Relaxed surfaces of HfLu3Pt4Sn4 (P-43m)

Miller indices refer to the conventional cell with roughly a = 6.5 Å. A slab's termination, or an adsorbate's site, needn't be the most stable one. Unless it was free, the lattice is the bulk crystal's, which may come from another functional.

A (111) slab (3 Hf, 9 Lu, 12 Pt and 12 Sn atoms), relaxed in r2SCAN with the first 12 atoms held:
36
Lattice="9.1663 0 0 4.5832 7.9383 0 0 0 24.5954" pbc="T T F"
Sn 0 0 11.362
Sn 4.583 0 11.362
Sn 2.292 3.969 11.362
Sn 6.875 3.969 11.362
Pt 9.166 5.292 12.209
Pt 2.364 1.365 12.327
Pt 6.802 1.365 12.327
Pt 4.583 5.208 12.327
Hf 4.583 2.646 13.233
Lu 9.166 2.646 13.233
Lu 6.875 6.615 13.233
Lu 11.458 6.615 13.233
Sn 9.166 2.673 7.762
Sn 6.898 6.602 7.762
Sn 11.435 6.602 7.762
Sn 4.583 2.646 7.87
Pt 0 0 8.522
Pt 6.938 4.005 8.59
Pt 11.395 4.005 8.59
Pt 9.166 7.866 8.59
Lu 2.281 1.317 9.513
Lu 6.886 1.317 9.513
Lu 4.583 5.305 9.513
Hf 9.166 5.292 9.509
Sn 2.312 1.335 15.118
Sn 6.854 1.335 15.118
Sn 4.583 5.269 15.118
Sn 9.166 5.292 15.095
Pt 4.583 2.646 15.931
Pt 9.166 2.599 16.016
Pt 6.834 6.639 16.016
Pt 11.499 6.639 16.016
Hf 0 0 16.624
Lu 6.889 3.978 16.888
Lu 11.443 3.978 16.888
Lu 9.166 7.922 16.888

A (100) slab (2 Hf, 6 Lu, 8 Pt and 8 Sn atoms), relaxed in r2SCAN with the first 12 atoms held:
24
Lattice="6.4816 0 0 0 6.4816 0 0 0 26.5314" pbc="T T F"
Pt 1.569 1.569 10.758
Pt 4.913 4.913 10.758
Sn 0 0 12.43
Lu 3.241 0 12.43
Lu 0 3.241 12.43
Sn 3.241 3.241 12.43
Pt 4.913 1.569 14.102
Pt 1.569 4.913 14.102
Hf 0 0 15.671
Sn 3.241 0 15.671
Sn 0 3.241 15.671
Lu 3.241 3.241 15.671
Pt 4.959 1.522 7.829
Pt 1.522 4.959 7.829
Sn 3.241 0 9.142
Sn 0 3.241 9.142
Lu 3.241 3.241 9.221
Hf 0 0 9.277
Pt 1.57 1.57 17.27
Pt 4.912 4.912 17.27
Sn 0 0 18.911
Lu 3.241 0 18.875
Lu 0 3.241 18.875
Sn 3.241 3.241 18.874

A (110) slab (3 Hf, 9 Lu, 12 Pt and 12 Sn atoms), relaxed in r2SCAN with the first 12 atoms held:
36
Lattice="6.4816 0 0 0 9.1663 0 0 0 26.7706" pbc="T T F"
Lu 0 0 12.203
Sn 3.241 0 12.203
Pt 4.913 2.364 12.203
Hf 0 4.583 12.203
Sn 3.241 4.583 12.203
Pt 4.913 6.802 12.203
Pt 1.569 4.583 14.422
Sn 0 2.292 14.495
Lu 3.241 2.292 14.495
Sn 0 6.875 14.495
Lu 3.241 6.875 14.495
Pt 1.569 0 14.567
Sn 3.133 0 7.402
Lu 0.019 4.583 7.66
Sn 3.363 4.583 7.652
Hf 6.39 0 7.785
Pt 4.852 2.216 7.758
Pt 4.852 6.951 7.758
Pt 1.522 0 9.83
Lu 3.221 2.259 9.914
Sn 6.472 2.314 9.939
Pt 1.567 4.583 9.946
Lu 3.221 6.907 9.914
Sn 6.472 6.852 9.939
Sn 3.241 4.583 16.74
Sn 3.235 0 16.764
Hf 6.461 0 16.758
Pt 4.878 2.23 16.822
Lu 6.464 4.583 16.776
Pt 4.878 6.936 16.822
Pt 1.509 0 18.872
Lu 3.237 2.306 19.02
Pt 1.567 4.583 18.953
Lu 3.237 6.861 19.02
Sn 0.07 2.273 19.129
Sn 0.07 6.893 19.129

A (221) slab (5 Hf, 15 Lu, 20 Pt and 20 Sn atoms), relaxed in r2SCAN with the first 20 atoms held:
60
Lattice="9.1663 0 0 4.5832 13.7495 0 0 0 26.0426" pbc="T T F"
Pt 4.583 5.323 11.315
Pt 9.166 5.274 11.452
Sn 0 0 11.941
Sn 4.583 0 11.941
Lu 2.292 6.875 11.941
Lu 6.875 6.875 11.941
Pt 2.219 1.576 12.498
Pt 6.947 1.576 12.498
Lu 4.583 3.055 13.021
Hf 9.166 3.055 13.021
Sn 6.875 9.93 13.021
Sn 11.458 9.93 13.021
Pt 4.583 11.434 13.476
Pt 9.166 11.385 13.613
Sn 4.583 6.111 14.102
Sn 9.166 6.111 14.102
Lu 6.875 12.986 14.102
Lu 11.458 12.986 14.102
Pt 6.947 7.687 14.659
Pt 11.385 7.687 14.659
Sn 4.583 1.655 7.713
Sn 9.166 1.683 7.842
Pt 2.351 3.076 8.325
Pt 6.815 3.076 8.325
Hf 4.583 4.576 8.844
Lu 9.166 4.67 8.77
Sn 6.859 11.534 8.881
Sn 11.474 11.534 8.881
Pt 9.166 13.013 9.217
Pt 4.583 12.942 9.325
Sn 4.583 7.649 9.648
Lu 2.306 0.808 9.8
Lu 6.86 0.808 9.8
Sn 9.166 7.732 9.889
Pt 6.81 9.207 10.313
Pt 11.523 9.207 10.313
Sn 2.274 3.848 10.91
Sn 6.892 3.848 10.91
Hf 4.583 10.658 10.858
Lu 9.166 10.701 10.873
Lu 4.583 9.152 15.148
Hf 9.166 9.167 15.139
Sn 2.265 2.318 15.206
Sn 6.901 2.318 15.206
Pt 9.166 3.803 15.611
Pt 4.583 3.763 15.694
Lu 2.301 5.38 16.224
Lu 6.866 5.38 16.224
Sn 4.583 12.228 16.2
Sn 9.166 12.208 16.237
Pt 2.327 0.004 16.78
Pt 6.839 0.004 16.78
Hf 4.583 1.417 17.003
Lu 9.166 1.487 17.272
Sn 6.895 8.428 17.406
Sn 11.437 8.428 17.406
Pt 4.583 9.906 17.744
Pt 9.166 9.9 17.652
Lu 6.858 11.441 18.3
Lu 11.475 11.441 18.3
